Relaxed surfaces of Hg3CdSe4 (Pmn21)

Miller indices refer to the conventional cell with roughly a = 8.8 Å, b = 7.6 Å, c = 7.2 Å. A slab's termination, or an adsorbate's site, needn't be the most stable one. Unless it was free, the lattice is the bulk crystal's, which may come from another functional.

A (102) slab (8 Cd, 24 Hg and 32 Se atoms), relaxed in r2SCAN+rVV10 with the first 20 atoms held:
64
Lattice="7.5079 0 0 0 18.7336 0 0 0 27.5226" pbc="T T F"
Hg 2.5 6.009 12.121
Se 1.257 8.363 12.097
Hg 5.008 15.379 12.122
Se 6.27 17.721 12.117
Se 2.499 0.983 12.941
Hg 6.262 8.02 12.933
Se 5.009 10.366 12.947
Cd 1.253 17.388 12.931
Se 6.251 3.007 13.739
Hg 5.008 0.654 13.763
Hg 2.5 10.024 13.765
Se 1.238 12.366 13.759
Hg 1.246 2.664 14.576
Se 2.499 5.01 14.589
Cd 6.255 12.032 14.573
Se 5.009 14.361 14.583
Hg 5.008 4.668 15.407
Se 6.27 7.01 15.402
Hg 2.5 14.031 15.406
Se 1.257 16.385 15.382
Se 1.287 15.113 6.956
Se 2.531 7.85 7.804
Se 5.07 17.241 7.754
Hg 2.045 13.24 8.317
Cd 6.62 15.351 8.384
Se 6.337 9.828 8.49
Hg 2.612 17.017 8.54
Se 1.185 0.436 8.617
Hg 1.73 5.86 9
Hg 4.777 7.913 9.226
Se 5.014 2.428 9.377
Hg 6.256 0.083 9.593
Cd 1.164 9.348 9.601
Se 2.596 11.577 10.038
Hg 2.783 1.538 10.32
Se 6.293 13.731 10.44
Hg 5.356 11.198 10.457
Se 1.253 4.107 10.641
Cd 6.127 3.803 11.229
Se 2.565 15.864 11.18
Se 5.03 6.327 11.273
Hg 1.238 13.674 11.485
Se 2.545 8.939 16.171
Hg 6.204 16.182 16.224
Cd 1.218 6.59 16.313
Se 5.006 18.519 16.289
Se 6.235 10.728 16.925
Se 1.135 1.624 17.002
Hg 2.536 18.049 17.103
Hg 1.31 11.011 17.221
Hg 4.786 8.027 17.374
Se 5.184 3.864 17.949
Se 2.74 13.017 17.934
Hg 2.649 3.446 17.963
Hg 5.846 12.953 17.959
Cd 6.178 1.436 18.148
Cd 1.317 15.022 18.724
Se 1.728 5.821 18.78
Se 6.199 15.236 18.807
Hg 6.879 6.346 19.323
Se 2.02 17.325 19.627
Se 4.881 7.666 19.848
Hg 4.406 17.854 20.023
Se 6.518 0.231 20.394

A (211) slab (8 Cd, 24 Hg and 32 Se atoms), relaxed in r2SCAN+rVV10 with the first 32 atoms held:
64
Lattice="10.3325 0 0 -0.5784 13.4746 0 0 0 29.1628" pbc="T T F"
Hg 6.068 0.726 12.025
Hg 3.341 4.105 12.018
Hg 0.612 7.465 12.028
Cd 8.225 10.841 12.02
Hg 1.807 0.072 12.579
Cd 9.422 3.447 12.572
Hg 6.684 6.807 12.576
Hg 3.969 10.178 12.576
Se 1.503 2.626 13.261
Se 9.116 5.976 13.265
Se 6.409 9.365 13.26
Se 3.66 12.725 13.278
Se 7.599 1.975 13.808
Se 4.854 5.333 13.828
Se 2.143 8.69 13.827
Se 9.731 12.059 13.815
Hg 8.796 0.156 15.336
Hg 6.068 3.516 15.346
Cd 3.348 6.892 15.338
Hg 0.612 10.251 15.343
Hg 1.807 2.858 15.894
Hg 9.425 6.229 15.894
Hg 6.684 9.598 15.897
Cd 3.966 12.972 15.89
Se 4.238 2.027 16.583
Se 1.532 5.416 16.578
Se 9.116 8.776 16.597
Se 6.38 12.151 16.58
Se -0.023 1.384 17.147
Se 7.598 4.741 17.145
Se 4.854 8.11 17.133
Se 2.143 11.501 17.126
Se 3.962 12.906 6.809
Se 2.698 3.637 7.25
Cd 3.316 1.299 8.06
Hg 5.501 12.644 8.646
Hg 0.793 3.764 8.752
Se 8.939 3.307 9.933
Hg 5.879 4.398 9.935
Se 6.591 6.76 9.851
Se 3.861 10.14 9.903
Se 1.177 13.212 9.879
Hg 9.856 0.901 9.973
Cd 4.103 7.555 10.092
Hg 1.338 10.356 10.063
Se 4.657 2.3 10.43
Se 2.142 5.943 10.499
Se 9.523 9.152 10.454
Se 7.158 12.75 10.523
Hg 2.769 9.136 18.302
Hg 0.118 12.601 18.332
Cd 8.778 2.917 18.74
Hg 5.952 6.237 18.778
Hg 4.998 2.764 18.996
Hg 7.081 12.849 19.03
Cd 9.284 9.03 19.247
Hg 1.819 5.61 19.26
Se 1.324 8.143 20.088
Se 9.044 11.535 20.139
Se 6.968 1.555 20.153
Se 4.194 4.886 20.168
Se 0.113 3.93 20.541
Se 7.352 7.725 20.54
Hg 8.884 5.815 20.655

A (112) slab (8 Cd, 24 Hg and 32 Se atoms), relaxed in r2SCAN+rVV10 with the first 22 atoms held:
64
Lattice="11.4677 0 0 -1.6368 13.3873 0 0 0 26.4057" pbc="T T F"
Hg 0.815 0.8 11.445
Se 1.648 5.828 11.454
Hg 8.189 7.101 11.703
Se 9.008 12.104 11.682
Se 9.015 4.617 12.179
Hg 6.555 12.996 12.202
Cd 4.095 5.891 12.444
Se 4.907 10.923 12.454
Cd 2.459 11.785 12.944
Se 4.911 3.431 12.953
Hg 0 4.694 13.209
Se 0.829 9.723 13.197
Se 0.81 2.209 13.71
Hg 9.833 10.589 13.708
Hg 7.376 3.492 13.948
Se 8.196 8.507 13.965
Se 8.2 1.016 14.463
Hg 5.731 9.376 14.455
Hg 3.274 2.29 14.712
Se 4.092 7.293 14.692
Hg 1.639 8.185 15.211
Se 2.462 13.192 15.188
Se -0.698 11.627 7.547
Hg 7.212 13.086 7.553
Se 8.239 4.54 7.791
Hg 0.003 0.505 8.136
Se 6.78 10.231 8.063
Se 4.312 3.204 8.423
Hg 9.295 6.534 8.755
Se 2.785 9.311 8.918
Hg 5.964 5.107 9.084
Hg 1.365 11.466 9.093
Cd 8.98 10.649 9.344
Se 0.076 2.602 9.551
Hg 2.429 4.134 9.742
Se 7.445 0.928 10.041
Cd 8.922 3.08 9.968
Hg 5.196 10.088 10.002
Se 10.111 8.345 10.214
Hg 5.168 1.952 10.74
Se 5.723 7.08 10.699
Hg 1.48 8.572 10.946
Se 1.658 13.321 10.944
Se -0.171 6.221 15.425
Cd 10.696 0.865 15.47
Cd 8.764 6.901 15.984
Se -1.372 11.846 16.024
Hg 6.388 0.333 16.251
Se 7.481 4.653 16.31
Se 5.682 11.068 16.519
Hg 5.11 5.736 16.679
Hg 0.399 4.169 16.822
Se 3.168 3.946 16.891
Hg 8.183 10.472 16.989
Se 1.75 9.143 17.704
Cd 4.308 9.244 17.669
Se 10.884 2.116 17.889
Hg 8.384 2.572 17.884
Hg 1.275 11.621 17.884
Cd 3.946 1.81 18.182
Se 8.143 8.168 18.296
Se 6.421 1.18 18.724
Se 5.909 7.456 18.717
Se 2.155 0.258 19.051

A (112) slab (12 Cd, 36 Hg and 48 Se atoms), relaxed in r2SCAN+rVV10 with the first 22 atoms held:
96
Lattice="11.4677 0 0 -1.6368 13.3873 0 0 0 32.4243" pbc="T T F"
Se 8.2 1.016 14.463
Hg 5.731 9.376 14.455
Hg 3.274 2.29 14.712
Se 4.092 7.293 14.692
Hg 1.639 8.185 15.211
Se 2.462 13.192 15.188
Cd 10.648 1.08 15.453
Se -0.008 6.111 15.463
Cd 9.012 6.973 15.954
Se 9.826 12.007 15.962
Se 7.381 4.911 16.206
Hg 4.915 13.269 16.218
Hg 4.918 5.777 16.717
Se 5.726 10.785 16.719
Se 3.281 3.696 16.974
Hg 0.824 12.067 16.958
Hg 0.815 4.564 17.464
Se 1.648 9.592 17.473
Se 10.645 2.481 17.701
Hg 8.189 10.866 17.721
Hg 8.191 3.373 18.221
Se 9.015 8.381 18.198
Se -0.697 11.668 7.504
Hg 7.23 13.094 7.489
Se 8.224 4.566 7.769
Se 6.715 10.219 7.999
Hg 0.028 0.531 8.166
Se 4.118 3.328 8.428
Hg 9.243 6.525 8.85
Hg 5.968 5.085 9.019
Se 2.733 9.338 8.952
Hg 1.317 11.48 9.122
Cd 8.974 10.553 9.191
Se 0.065 2.643 9.548
Se 7.37 0.935 9.942
Cd 8.918 3.039 9.911
Hg 2.427 4.409 9.881
Hg 5.176 10.113 9.977
Se 10.019 8.342 10.307
Hg 5.061 1.928 10.586
Se 5.626 7.073 10.637
Hg 1.415 8.511 10.949
Se 1.587 13.337 10.971
Hg 0.722 0.828 11.46
Se 8.943 12.1 11.497
Se 1.571 5.896 11.69
Hg 7.935 7.251 11.855
Se 8.858 4.65 12.092
Hg 6.501 13.136 12.141
Se 4.92 10.944 12.438
Cd 4.158 5.877 12.481
Se 4.878 3.362 12.88
Cd 2.461 11.801 12.935
Se 0.819 9.739 13.215
Hg -0.299 4.59 13.29
Hg 9.817 10.788 13.58
Se 0.794 2.223 13.727
Hg 7.32 3.478 13.94
Se 8.237 8.62 14.048
Se 6.476 1.364 18.406
Cd 4.097 9.695 18.51
Se 4.859 7.181 18.984
Cd 4.094 2.311 19.069
Se 2.461 0.18 19.173
Hg -0.003 8.431 19.218
Hg 0.003 1.155 19.837
Se 0.752 5.937 19.787
Hg 7.35 7.129 19.832
Se 8.197 12.349 19.908
Hg 5.672 13.092 20.29
Se 8.306 4.715 20.522
Hg 3.25 6.086 20.844
Se 4.117 11.02 20.807
Hg 1.808 12.41 21.244
Se -0.068 10.164 21.334
Se 3.825 3.529 21.365
Cd 10.784 4.614 21.641
Cd 8.829 10.701 21.876
Hg 6.279 4.02 22.08
Se 0.257 2.2 22.217
Se 7.59 8.403 22.176
Se 7.195 1.36 22.463
Hg 0.009 8.129 22.75
Hg 5.191 9.24 22.756
Hg 9.67 0.878 22.962
Se 3.094 7.732 22.977
Cd 4.382 12.832 23.69
Hg 8.324 6.329 23.839
Se 1.797 12.85 23.818
Se -0.589 6.043 23.946
Hg 2.975 1.914 24.193
Cd 3.919 5.582 24.212
Se 8.188 11.902 24.216
Se 6.408 4.87 24.601
Se 6.006 11.09 24.716
Se 2.205 3.996 25.212

A (102) slab (8 Cd, 24 Hg and 32 Se atoms), relaxed in r2SCAN+rVV10 with the first 24 atoms held:
64
Lattice="7.5079 0 0 0 18.7336 0 0 0 26.7263" pbc="T T F"
Hg 1.246 5.354 11.311
Se 2.499 7.7 11.325
Cd 6.255 14.722 11.308
Se 5.009 17.051 11.318
Se 1.257 0.341 12.117
Hg 5.008 7.358 12.142
Se 6.27 9.7 12.137
Hg 2.5 16.721 12.141
Hg 6.262 -0.002 12.953
Se 5.009 2.344 12.967
Cd 1.253 9.366 12.95
Se 2.499 11.695 12.96
Hg 2.5 2.002 13.784
Se 1.238 4.344 13.779
Hg 5.008 11.365 13.783
Se 6.251 13.719 13.759
Cd 6.255 4.011 14.593
Se 5.009 6.339 14.603
Hg 1.246 13.376 14.596
Se 2.499 15.722 14.609
Hg 2.5 6.009 15.425
Se 1.257 8.363 15.402
Hg 5.008 15.379 15.427
Se 6.27 17.721 15.422
Se 1.242 7.142 7.001
Se 6.266 16.509 6.996
Se 4.959 9.091 7.787
Se 2.564 18.513 7.806
Hg 2.036 5.181 8.214
Hg 5.471 14.548 8.211
Cd 6.559 7.201 8.42
Hg 0.976 16.613 8.416
Se 6.376 1.705 8.49
Se 1.2 11.092 8.5
Hg 4.958 18.206 8.847
Hg 2.576 8.846 8.854
Hg 6.377 10.461 9.527
Cd 1.221 1.211 9.561
Se 2.649 3.496 9.9
Se 4.931 12.849 9.903
Hg 5.433 2.946 10.47
Se 6.237 5.632 10.481
Hg 2.173 12.387 10.456
Se 1.25 15.011 10.492
Se 2.52 0.954 16.215
Se 4.899 10.327 16.215
Hg 6.294 8.037 16.311
Cd 1.232 17.349 16.297
Se 6.193 2.705 16.943
Se 1.214 12.119 16.971
Cd 6.132 12.383 17.227
Hg 1.261 3.056 17.257
Hg 4.747 0.034 17.376
Hg 2.586 9.579 17.44
Hg 2.398 14.147 17.949
Hg 5.713 4.913 17.994
Se 2.63 5.071 17.97
Se 5.03 14.55 17.986
Se 1.753 16.534 18.78
Se 6.063 7.196 18.856
Cd 1.173 7.064 18.998
Hg 6.905 17.07 19.311
Se 4.882 18.324 19.846
Se 2.509 9.024 19.862
